Relaxed point defects in BeTe (P63mc)

Each is one defect in a periodic cell, named by the atoms that it adds and removes. Nearby atoms may have rearranged, and its site needn't be the most stable one. Unless it was free, the lattice is the bulk crystal's, which may come from another functional.

One interstitial H atom (Be24HTe24, charge +1), loosely relaxed in HSE06:
49
Lattice="7.9733 0 -6.5816 -3.9866 6.905 -6.5816 3.9866 6.905 6.5816" pbc="T T T"
Be 4.014 4.589 -9.846
Be 1.596 7.8 -9.693
Te 3.982 4.587 -7.399
Te 1.957 8.025 -7.352
Te 5.978 8.039 -7.39
Be 1.982 5.708 -6.559
Be 5.971 5.733 -6.574
Be 3.99 9.206 -6.595
Be 7.975 9.201 -6.572
Te 8.263 2.483 -4.229
Te 3.937 2.313 -4.127
Te -1.985 5.739 -4.127
Te 2.014 5.748 -4.114
Te 5.995 5.756 -4.119
Te 0.001 9.215 -4.115
Te 3.982 9.195 -4.136
Te 7.979 9.208 -4.114
Te 5.984 12.598 -4.125
H 6.67 1.984 -3.888
Be 0.025 4.615 -3.301
Be 4.007 4.614 -3.263
Be 8.029 4.747 -3.263
Be 2.009 8.045 -3.284
Be 5.987 8.063 -3.287
Be 0.019 11.522 -3.276
Be 3.973 11.476 -3.281
Be -1.903 7.979 -3.23
Te 1.997 1.128 -0.853
Te 0.003 4.63 -0.855
Te 3.983 4.597 -0.82
Te 7.97 4.607 -0.83
Te 5.97 8.046 -0.833
Te 1.987 8.055 -0.834
Te 9.975 8.059 -0.813
Te -0.008 11.501 -0.824
Te 3.977 11.49 -0.827
Be 0.028 2.326 -0.124
Be 3.952 2.303 0.011
Be 5.969 5.749 0.002
Be 1.996 5.764 -0.006
Be 9.966 5.75 -0.008
Be 3.976 9.193 0
Be 7.963 9.186 -0.014
Be 1.984 12.641 -0.003
Te 5.992 5.747 2.457
Te 2.044 5.81 2.459
Te 3.987 9.225 2.458
Be 5.945 8.04 3.283
Be 2.014 8.099 3.302

One interstitial H atom (Be24HTe24, atomic moments summing to 0.6 μB), relaxed in HSE06:
49
Lattice="7.9733 0 -6.5816 -3.9866 6.905 -6.5816 3.9866 6.905 6.5816" pbc="T T T"
Be 3.984 4.615 -9.86
Be 1.656 7.87 -9.747
Te 3.967 4.597 -7.404
Te 1.934 8.012 -7.361
Te 5.966 8.051 -7.418
Be 1.964 5.723 -6.555
Be 5.964 5.746 -6.586
Be -0.026 9.191 -6.555
Be 3.956 9.187 -6.615
Be 7.959 9.2 -6.577
Be 5.955 12.649 -6.572
Te 8.409 2.558 -4.298
Te 3.897 2.302 -4.125
Te 2.009 5.748 -4.108
Te 5.99 5.749 -4.126
Te -2 5.776 -4.13
Te 0.083 9.217 -4.106
Te 3.998 9.18 -4.143
Te 7.978 9.218 -4.115
Te 5.94 12.594 -4.118
H 6.771 1.685 -3.654
Be 0.004 4.635 -3.309
Be 3.996 4.59 -3.274
Be 8.037 4.711 -3.294
Be 2.042 8.045 -3.286
Be -1.879 8.06 -3.283
Be 5.994 8.054 -3.296
Be 9.98 8.114 -3.257
Be 3.972 11.46 -3.294
Te 1.993 1.132 -0.863
Te -0.005 4.636 -0.864
Te 3.971 4.587 -0.821
Te 7.958 4.596 -0.848
Te 5.963 8.044 -0.835
Te 1.985 8.056 -0.831
Te 9.969 8.065 -0.789
Te -0.019 11.505 -0.825
Te 3.963 11.487 -0.832
Be 0.043 2.336 -0.079
Be 5.963 5.74 -0.005
Be 1.988 5.764 0.004
Be 3.967 9.196 0.006
Be 7.95 9.195 0.005
Be 1.973 12.65 -0.004
Te 2.044 5.844 2.468
Te 5.987 5.753 2.454
Te 3.966 9.237 2.462
Be 4.003 4.621 3.298
Be 5.933 8.059 3.272

One interstitial H atom (Be24HTe24, charge -1), relaxed in HSE06:
49
Lattice="7.9733 0 -6.5816 -3.9866 6.905 -6.5816 3.9866 6.905 6.5816" pbc="T T T"
H 4.101 7.005 -12.332
Be 4.031 4.647 -9.843
Be 2.049 8.057 -9.848
Be 6.022 8.086 -9.797
Te 4.033 4.622 -7.4
Te 2.034 8.036 -7.396
Te 6.023 8.093 -7.368
Be 4.027 2.319 -6.593
Be 1.991 5.704 -6.603
Be 6.052 5.772 -6.614
Be 0.079 9.248 -6.566
Be 4.006 9.192 -6.572
Be 8.061 1.432 -6.301
Be -2.728 6.287 -6.282
Te 4.058 2.327 -4.137
Te 8.025 2.32 -4.057
Te -1.952 5.804 -4.053
Te 2.039 5.781 -4.134
Te 6.026 5.782 -4.137
Te 0.041 9.23 -4.111
Te 4.036 9.226 -4.119
Te 8.031 9.247 -4.113
Te 6.006 12.665 -4.135
Be 2.045 1.181 -3.357
Be 4.033 4.636 -3.297
Be 8.012 4.641 -3.311
Be 0.06 4.651 -3.255
Be 2.047 8.08 -3.285
Be 6.038 8.078 -3.291
Be 4.058 11.512 -3.227
Te 2.143 1.238 -0.935
Te 9.944 7.998 -0.863
Te -0.06 11.518 -0.853
Te 0.01 4.611 -0.838
Te 4.002 4.64 -0.836
Te 7.92 4.567 -0.848
Te 2.038 8.089 -0.832
Te 6.023 8.06 -0.834
Te 4 11.513 -0.821
Be 1.955 5.77 -0.051
Be 9.879 5.702 -0.036
Be 5.981 5.769 -0.001
Be 0.049 9.234 0.014
Be 4.041 9.254 -0.033
Te 2.031 5.778 2.425
Te 4.036 9.245 2.439
Te 6.032 5.766 2.456
Be 4.027 4.639 3.277
Be 2.056 8.074 3.269
